Relaxed structures: amorphous Ge13Sb8Se59S20

A learned potential made each cell by melting and quenching, and DFT then relaxed it at 0 K.

A cell of the glass, with its volume free (13 Ge, 20 S, 8 Sb and 59 Se atoms), relaxed in r2SCAN+rVV10:
100
Lattice="14.4553 0 0 0 14.4553 0 0 0 14.4553" pbc="T T T"
Se 0.916 9.763 0.228
Ge 2.351 0.338 0.29
Sb 6.816 6.113 0.298
Ge 2.878 7.117 0.539
S 4.362 1.185 0.643
S 5.396 9.553 0.691
Se 3.672 4.851 0.844
Se 0.559 7.522 0.953
Ge 8.696 9.016 1.067
Sb 5.878 13.73 1.122
Ge 12.661 2.55 1.288
Se 0.495 3.307 1.261
Se 11.299 4.526 1.414
S 8.738 6.861 1.619
Se 10.874 9.829 1.619
Se 3.906 8.617 2.087
Se 6.944 10.265 2.111
S 1.075 14.311 2.069
S 5.393 5.266 2.151
Se 11.785 13.504 2.206
Se 4.215 12.269 2.531
Se 12.091 1.136 3.173
Se 1.74 1.437 3.435
Sb 13.376 11.9 3.698
Se 8.032 13.452 3.858
Se 6.414 0.723 3.985
Se 11.932 7.325 4.131
Se 1.947 4.635 4.272
Se 1.031 9.907 4.334
Ge 4.622 13.65 4.396
Se 12.737 4.01 4.454
S 8.828 4.881 4.499
Se 1.547 7.124 4.74
Se 6.462 7.374 4.684
Se 11.469 10.776 5.091
Se 2.656 0.162 5.235
Ge 9.943 6.702 5.267
Se 8.406 8.55 5.356
Se 7.005 5.313 5.659
Se 14.027 13.374 5.709
Se 4.124 10.353 5.836
Se 13.691 2.622 5.959
S 1.927 10.664 6.127
Se 8.554 13.118 6.11
Se 1.52 3.493 6.158
Se 10.503 14.419 6.248
Sb 13.09 6.374 6.288
Se 5.13 12.394 6.374
S 2.668 7.269 6.608
Ge 11.949 12.559 6.566
S 6.88 1.438 7.442
S 13.721 8.591 7.401
Se 10.723 6.299 7.46
S 1.011 0.991 8.14
Ge 1.079 7.666 8.191
Se 11.566 3.17 8.264
Se 4.108 3.557 8.489
Se 6.744 10.02 8.467
Sb 3.283 0.307 8.846
S 12.248 1.172 8.933
Sb 6.751 3.487 8.876
Se 12.192 11.839 8.853
Se 7.776 7.989 9.013
Se 10.466 10.17 9.016
Se 0.578 5.537 9.228
Ge 7.216 0.31 9.337
Se 9.273 13.609 9.398
S 2.189 8.946 9.637
S 2.477 12.509 9.698
S 5.855 13.062 9.738
Se 9.785 3.073 9.88
Sb 14.302 1.755 10.169
Se 3.659 5.065 10.295
Sb 7.821 11.611 10.304
Se 11.471 8.697 10.541
S 9.397 5.061 10.688
S 6.781 1.949 10.817
Se 6.732 7.405 11.073
Se 5.802 5.237 11.25
Se 3.016 1.213 11.282
Se 14.37 6.405 11.32
Se 13.963 13.96 11.408
Ge 1.835 13.607 11.492
Ge 1.465 8.203 11.608
Se 10.767 5.441 12.38
Ge 10.676 9.611 12.627
S 0.152 9.742 12.623
Se 11.101 11.958 12.569
Se 3.488 7.793 12.767
Se 7.729 13.735 12.903
Se 8.366 9.356 13.176
Se 5.754 12.512 13.28
Se 2.327 12.678 13.629
Se 10.169 1.631 13.689
S 12.375 1.593 13.727
Se 1.251 2.256 13.731
Ge 9.89 3.964 14.04
Se 9.528 12.729 14.107
S 7.694 3.851 14.31
Se 11.821 8.481 14.407

A cell of the glass, with its volume free (13 Ge, 20 S, 8 Sb and 59 Se atoms), relaxed in r2SCAN+rVV10:
100
Lattice="14.4639 0 0 0 14.4639 0 0 0 14.4639" pbc="T T T"
Sb 11.707 3.122 0.033
Se 6.036 2.93 0.343
Ge 9.429 7.851 0.513
Se 5.411 11.904 0.467
Se 13.543 12.685 0.517
Se 7.909 14.339 0.798
Ge 6.638 9.904 0.915
Se 9.001 10.16 1.006
S 12.577 9.528 1.441
S 4.134 8.056 1.672
S 0.465 2.859 1.962
Se 6.256 13.342 2.138
Se 13.84 5.958 2.324
S 10.166 6.754 2.306
S 0.638 0.9 2.426
Sb 12.796 14.355 2.421
Se 11.7 3.155 2.734
Ge 12.181 7.682 2.651
Se 9.553 2.064 2.752
Se 3.986 4.602 2.795
Se 2.377 7.96 2.931
Se 5.907 8.754 2.869
Se 1.459 10.132 3.115
S 3.555 2.409 3.411
Se 7.377 5.363 4.072
Se 13.942 12.779 4.21
Se 12.139 11.285 4.274
S 13.845 5.237 4.471
S 5.097 1.843 4.553
Se 5.059 5.453 4.63
Se 3.83 12.682 4.831
Se 12.312 8.211 4.945
Se 9.029 1.882 4.961
Ge 2.505 10.739 5.177
Se 11.939 5.884 5.306
Se 8.328 4.085 5.735
Se 7.194 11.538 5.68
S 3.81 9.126 5.993
Se 1.934 4.51 6.316
Se 2.17 7.71 6.439
Se 13.077 2.301 6.524
Se 2.129 0.674 6.576
Ge 4.309 1.622 6.699
Se 12.001 11.189 6.691
Ge 5.296 12.515 6.713
S 0.978 11.198 6.781
Ge 0.845 2.579 7.2
Se 10.063 9.988 7.177
Se 6.048 0.168 7.455
Se 8.421 11.56 7.731
Ge 0.917 9.217 7.82
Se 6.898 6.125 8.054
Se 13.212 8.306 8.121
Se 7.206 8.463 8.06
S 4.832 3.162 8.261
Se 10.6 14.36 8.394
Ge 2.952 4.344 8.455
Se 4.55 11.233 8.566
Se 9.186 2.926 8.84
S 14.157 6.397 8.793
Sb 9.315 5.567 8.853
Sb 12.259 1.786 8.992
Se 14.129 14.386 9.422
Se 1.177 3.132 9.521
S 3.457 6.235 9.532
Sb 12.224 12.647 9.506
Se 2.014 9.619 9.894
S 3.77 0.112 10.261
Se 7.085 8.795 10.423
Ge 4.793 12.608 10.531
Se 7.071 13.356 10.798
Se 5.058 5.581 10.918
Se 8.481 2.213 10.998
Se 14.025 6.408 11.016
Se 8.984 10.108 10.958
S 8.787 5.82 11.221
Ge 0.698 8.467 11.464
S 0.927 12.743 11.826
S 11.445 12.822 11.837
Sb 2.026 0.504 11.921
S 11.884 3.695 12.008
Ge 9.67 3.967 12.108
Se 13.54 10.069 12.232
Se 4.157 10.969 12.161
Se 7.965 11.752 12.244
Sb 13.074 14.248 12.947
Se 3.985 5.355 13.023
Se 10.895 7.488 13.133
Se 6.233 8.47 13.504
Se 6.817 1.056 13.561
Se 1.81 8.077 13.559
Se 3.92 3.153 13.799
Sb 2.194 11.899 13.78
Ge 12.817 8.575 13.9
S 14.42 6.945 14.016
Se 10.934 0.726 14.248
Se 3.141 14.255 14.173
Se 14.408 3.11 14.328
S 9.406 4.087 14.321
Se 7.42 6.67 14.447

A cell of the glass, with its volume free (13 Ge, 20 S, 8 Sb and 59 Se atoms), relaxed in r2SCAN+rVV10:
100
Lattice="14.3966 0 0 0 14.3966 0 0 0 14.3966" pbc="T T T"
Se 7.696 5.13 0.027
Se 11.584 9.23 0.113
Ge 4.503 14.099 0.548
Se 7.997 1.104 0.979
Se 5.944 12.285 1.083
Ge 13.211 8.031 1.336
Se 12.967 13.374 1.311
Sb 6.067 2.772 1.511
Se 1.806 5.824 1.464
Se 6.449 6.547 1.458
Se 1.831 12.126 1.685
Se 12.307 2.57 1.752
Se 12.327 5.902 1.886
Se 11.453 0.454 2.274
Se 4.259 1.079 2.44
Se 0.047 9.312 2.94
Se 0.388 13.468 2.922
Sb 1.638 3.758 3.059
Se 10.47 9.999 3.085
Se 9.253 3.46 3.216
S 7.061 3.417 3.692
Se 3.778 7.978 3.839
S 7.507 0.117 3.9
Se 8.727 7.063 3.86
Se 7.17 8.901 3.916
S 3.882 4.053 4.027
Se 10.054 11.978 4.263
S 10.506 8.238 4.491
S 0.867 5.583 4.572
Sb 7.434 12.196 4.568
Ge 3.05 5.964 4.913
Se 13.348 9.654 4.994
S 5.434 8.651 5.188
Se 3.082 11.682 5.24
Se 12.982 1.053 5.435
S 11.96 4.17 5.383
Sb 9.58 4.078 5.745
Se 2.058 13.664 5.854
S 3.96 0.551 6.113
Sb 7.108 1.036 6.133
Se 0.248 8.323 6.413
Se 0.221 2.24 6.548
S 13.029 13.488 6.5
Se 5.778 5.179 6.594
Se 9.589 1.649 6.693
Se 7.244 12.974 7.028
Se 3.452 2.402 7.124
S 3.594 10.597 7.114
Se 3.585 5.885 7.225
Se 9.286 9.559 7.206
Se 10.999 12.924 7.2
Se 11.612 6.343 7.45
Ge 1.557 9.85 7.641
Sb 13.162 4.227 7.762
Se 7.01 6.349 8.223
Se 11.429 9.817 8.164
Se 0.299 11.586 8.661
Se 7.785 10.395 8.812
Se 8.185 4.593 9.213
Se 10.564 13.982 9.214
Se 11.663 7.737 9.318
Se 6.269 0.915 9.356
Ge 4.039 1.767 9.368
S 1.779 8.455 9.403
Se 0.66 5.005 9.518
Se 0.521 0.784 9.711
Se 12.022 2.935 9.745
Se 2.704 14.363 10.154
Ge 6.641 3.09 10.274
Se 7.873 8.709 10.427
S 4.493 3.687 10.525
Ge 0.673 10.08 10.454
Se 4.202 7.739 10.887
Se 11.754 12.808 10.948
Ge 13.571 4.148 11.136
S 13.135 9.63 11.41
S 5.293 11.422 11.705
Se 9.258 9.764 12.022
Se 8.128 2.729 12.075
Se 5.944 6.638 12.108
S 2.009 10.886 12.061
Se 11.808 0.343 12.29
Sb 0.031 0.643 12.256
Se 12.801 6.115 12.258
Ge 3.97 9.687 12.252
Se 8.255 13.255 12.284
S 0.16 3.032 12.802
S 5.029 0.863 13.091
Ge 7.275 0.81 13.176
Ge 6.793 11.693 13.338
Se 9.398 6.426 13.423
Sb 13.758 10.458 13.653
S 7.967 9.846 13.804
Se 3.079 5.274 13.96
Ge 11.451 5.384 14.095
Se 11.009 3.054 14.193
Ge 4.812 6.898 14.159
Se 0.711 8.361 14.333
S 2.497 13.329 14.339
S 4.219 9.074 14.387

A cell of the glass, with its volume free (13 Ge, 20 S, 8 Sb and 59 Se atoms), relaxed in r2SCAN+rVV10:
100
Lattice="14.4539 0 0 0 14.4539 0 0 0 14.4539" pbc="T T T"
S 13.088 1.024 0.07
Se 8.021 4.649 0.348
Se 13.562 8.233 0.563
Ge 9.573 8.661 0.743
Se 1.673 13.155 0.705
Se 0.101 4.482 0.753
Se 10.386 10.965 0.826
Se 2.501 0.983 0.867
S 7.39 8.547 1.246
S 3.908 4.051 1.28
Se 9.267 3.098 1.559
Se 6.891 0.286 1.811
S 11.317 3.942 1.902
Se 6.713 12.448 2.247
Sb 12.813 2.006 2.31
Se 10.326 7.043 2.317
S 2.56 12.287 2.464
Ge 12.51 7.942 2.651
Se 10.86 0.308 2.873
Se 3.132 7.45 2.875
Se 13.799 13.268 2.938
Ge 4.364 5.424 2.974
Se 6.756 5.669 3.039
Se 8.633 11.864 3.447
Se 5.559 1.231 3.493
Se 11.974 10.016 3.756
Se 13.543 6.201 3.904
Se 1.355 13.07 4.234
Se 12.081 13.637 4.563
S 0.915 9.361 4.746
Sb 1.399 6.963 4.851
Se 4.927 10.594 4.864
Ge 6.521 4.294 4.972
Se 7.111 2 5.103
Se 4.147 4.487 5.172
Sb 5.502 8.116 5.38
Se 13.432 2.479 5.541
S 0.782 3.622 5.507
Se 8.247 12.658 5.621
Sb 2.674 1.27 5.818
Se 11.578 8.91 5.781
Se 11.609 3.838 5.973
Ge 13.837 9.458 6.368
Ge 6.71 11.034 6.392
S 7.471 8.949 6.67
S 4.202 13.895 6.66
Se 7.674 5.353 6.77
Se 13.797 11.784 6.787
Se 3.615 8.362 7.222
Se 0.852 0.175 7.346
Sb 9.97 2.302 7.763
Se 2.953 3.098 7.787
S 3.328 6.399 8.207
Ge 2.732 13.433 8.247
Se 12.226 1.162 8.262
Se 6.331 4.317 8.424
Se 0.202 8.474 8.371
S 6.199 11.895 8.363
Se 13.518 4.9 8.655
S 2.433 11.293 8.745
Ge 12.825 11.516 8.928
Se 11.401 5.832 9.085
S 10.72 12.245 9.146
Se 8.33 0.633 9.392
Se 1.416 2.436 9.39
Se 5.095 6.019 9.458
Se 12.795 9.231 9.591
Se 5.265 0.75 9.696
Se 8.644 7.28 9.713
Sb 6.035 9.799 9.674
Se 10.109 3.986 9.775
Ge 11.784 14.052 9.946
Se 8.594 9.608 10.144
S 3.256 14.343 10.246
S 13.794 13.055 10.269
Se 2.021 4.222 10.901
Ge 14.189 4.879 10.923
Se 2.657 8.733 11.015
Sb 2.815 11.37 11.191
Se 5.31 2.431 11.317
Ge 8.919 0.037 11.589
Se 5.375 11.46 11.601
S 11.094 0.428 11.875
S 13.032 3.23 11.916
Ge 8.408 6.789 12.041
S 13.955 6.774 12.036
Se 8.465 12.192 12.225
Se 8.479 4.451 12.438
Se 6.193 7.669 12.471
Se 10.192 8.031 12.977
Se 10.595 11.542 13.029
Se 5.972 1.218 13.216
S 8.167 1.389 13.234
Se 2.074 1.872 13.217
S 2.671 8.488 13.261
Se 2.557 6.372 13.569
Ge 14.299 2.693 13.693
Se 6.525 9.516 13.914
Sb 12.653 5.98 14.017
Se 4.761 5.429 14.219

A cell of the glass, with its volume free (13 Ge, 20 S, 8 Sb and 59 Se atoms), relaxed in r2SCAN+rVV10:
100
Lattice="14.3691 0 0 0 14.3691 0 0 0 14.3691" pbc="T T T"
Sb 12.944 12.302 0.026
Ge 7.84 2.816 0.112
Ge 6.965 10.731 0.255
Sb 1.453 5.682 0.587
S 2.979 13.044 0.625
Se 8.088 5.084 0.733
Se 1.372 10.838 0.691
Se 0.181 8.646 0.829
Se 13.867 0.201 0.912
Se 7.208 13.006 0.921
Se 2.884 2.101 0.99
S 3.588 7.02 1.028
Se 11.297 3.01 1.228
Se 7.674 1.529 2.134
Se 7.193 9.713 2.416
Se 10.936 13.743 2.506
Sb 0.258 2.792 2.817
Se 10.363 11.468 2.838
S 5.091 4.481 2.935
S 1.347 5.006 2.938
Se 3.44 8.059 2.92
Ge 8.015 11.893 2.867
Ge 7.301 4.763 2.968
Se 0.785 11.388 2.969
Se 12.832 6.27 3.175
Se 10.516 6.931 3.334
Sb 2.297 13.453 3.258
Se 12.134 3.572 3.379
Se 13.293 8.619 3.653
S 4.3 12.048 3.672
Se 8.525 2.919 3.817
Se 12.591 0.006 4.011
Se 7.644 6.691 4.294
Sb 4.86 6.415 4.427
Se 4.69 1.214 4.695
Se 7.734 13.004 4.919
Ge 5.374 13.329 5.103
Se 0.755 2.208 5.36
Se 10.517 7.246 5.636
S 11.406 0.573 5.828
Se 1.236 12.994 5.839
Se 2.888 5.554 5.905
Se 12.589 8.458 5.879
Se 1.802 9.481 5.854
Se 13.368 3.281 6.491
Se 5.093 8.879 6.642
Se 6.372 4.048 6.744
S 2.508 11.441 6.669
Ge 5.246 1.973 6.879
Se 12.584 11.784 6.86
Sb 7.647 8.821 7.219
Se 10.297 11.298 7.17
Se 5.06 12.958 7.447
Se 12.59 14.059 7.467
Ge 4.252 4.697 7.616
Se 10.239 4.287 7.667
Se 14.349 5.136 7.697
Se 6.601 0.332 7.905
Se 1.507 8.441 7.939
S 3.511 2.664 8.18
S 7.555 6.616 8.259
Ge 3.812 8.127 8.545
S 11.084 7.856 8.75
Ge 9.601 6.194 9.004
Ge 10.177 9.946 9.107
Se 10.346 2.525 9.246
S 4.316 6.085 9.389
S 7.967 9.94 9.413
Se 13.313 4.966 9.75
Se 4.289 9.827 10.13
S 6.755 3.379 10.398
Sb 11.085 13.087 10.733
Se 1.523 7.234 10.835
S 11.373 10.628 10.836
Se 13.618 13.718 10.833
Ge 8.926 3.46 10.915
S 6.33 12.538 10.892
Se 4.075 0.717 10.977
Se 14.113 8.764 10.953
S 9.577 5.59 11.153
Se 0.438 3.903 11.349
Ge 6.183 1.578 11.616
Se 7.743 14.099 11.646
Se 6.547 7.182 11.877
Ge 4.683 8.636 12.138
Se 4.562 13.015 12.101
Se 12.627 7.519 12.275
S 14.354 12.26 12.313
Se 13.46 2.484 12.546
S 2.725 7.552 12.652
Se 9.54 2.226 12.857
Se 8.696 10.058 13.176
Se 10.748 13.216 13.266
Se 7.9 7.871 13.648
S 5.849 2.216 13.729
Sb 1.649 0.324 13.816
Se 4.747 10.285 13.849
S 2.742 3.788 13.953
Se 12.669 4.206 14.132
Se 12.407 8.799 14.233

A cell of the glass, with its volume free (13 Ge, 20 S, 8 Sb and 59 Se atoms), relaxed in r2SCAN+rVV10:
100
Lattice="14.3228 0 0 0 14.3228 0 0 0 14.3228" pbc="T T T"
Se 13.974 1.739 0.337
Sb 1.539 6.324 0.275
S 10.788 0.259 1.086
Sb 8.619 1.587 1.348
Se 1.136 11.476 1.265
Se 13.955 3.818 1.394
Se 2.637 9.715 1.477
Se 9.825 3.836 1.616
Se 4.998 12.895 1.679
Se 9.984 7.984 1.823
S 6.204 3.099 1.955
Sb 7.618 5.094 2.236
Se 13.479 10.643 2.222
Se 8.64 12.101 2.485
Se 6.058 9.172 2.581
S 1.373 6.823 2.732
Ge 6.378 11.472 3.028
Se 2.759 3.267 3.206
Se 10.98 9.376 3.468
Se 13.714 14.049 3.638
Se 13.312 3.314 3.663
Se 8.351 0.707 3.849
Se 11.752 4.985 3.918
Ge 2.754 5.533 3.875
S 4.962 5.923 3.894
S 11.623 13.642 4.215
Sb 5.134 3.309 4.273
Se 9.311 10.773 4.334
Se 14.151 10.18 4.447
Se 4.934 0.566 4.472
Se 12.917 6.875 4.813
S 3.379 8.984 5.033
Se 7.939 2.697 5.07
Ge 0.23 12.43 5.143
S 2.447 12.568 5.111
Sb 5.846 8.938 5.17
Se 6.085 11.573 5.374
Se 9.51 7.356 5.492
Ge 3.036 0.269 5.864
Se 1.437 2.003 6.096
Se 1.968 5.553 6.14
Ge 11.854 13.949 6.426
S 11.556 7.266 6.471
Se 11.953 2.002 6.595
Se 8.449 5.703 6.735
Ge 2.663 7.732 6.737
Se 5.042 3.643 6.934
Sb 6.529 1.526 7.062
S 13.636 12.825 7.15
Se 0.69 8.861 7.519
Se 9.938 13.232 7.628
Se 10.36 10.877 7.661
Se 4.542 7.996 8.149
Se 3.638 0.09 8.184
Ge 1.999 1.802 8.394
Se 8.126 7.388 8.438
S 1.565 10.692 8.352
Se 8.676 2.288 8.5
Ge 12.804 2.289 8.767
S 13.438 4.427 8.821
S 2.592 3.671 9.463
Se 8.875 10.438 9.512
Se 0.184 0.857 9.613
Se 12.018 8.133 9.91
S 5.182 10.548 10.117
Se 5.679 5.183 10.164
Se 4.222 6.987 10.248
Se 7.789 6.255 10.424
Se 5.459 12.781 10.447
S 11.466 1.967 10.498
Sb 10.483 4.248 10.54
Se 0.69 10.535 10.45
S 5.857 1.446 10.672
Ge 8.104 1.601 10.688
Sb 0.51 3.984 10.842
Ge 10.549 9.641 11.027
Se 0.869 6.598 11.143
Se 9.218 13.866 11.247
Se 6.743 9.842 11.572
Ge 12.932 7.028 11.824
Se 2.211 11.464 11.926
Se 2.329 0.786 12.027
Se 11.939 11.345 12.035
Se 8.705 3.288 12.232
Se 5.142 2.605 12.459
Ge 6.377 12.067 12.517
Se 11.885 5.051 12.61
S 9.53 8.444 12.63
S 1.243 13.347 12.673
Se 8.155 13.4 13.273
Se 4.107 0.935 13.672
S 13.118 8.265 13.698
Se 11.867 1.222 13.754
S 2.461 8.552 13.941
Se 7.183 5.881 14.08
S 5.253 6.88 14.184
Ge 11.025 8.932 14.227
Se 4.918 11.322 14.242
Se 11.081 11.311 14.217
Se 3.829 5.126 14.308
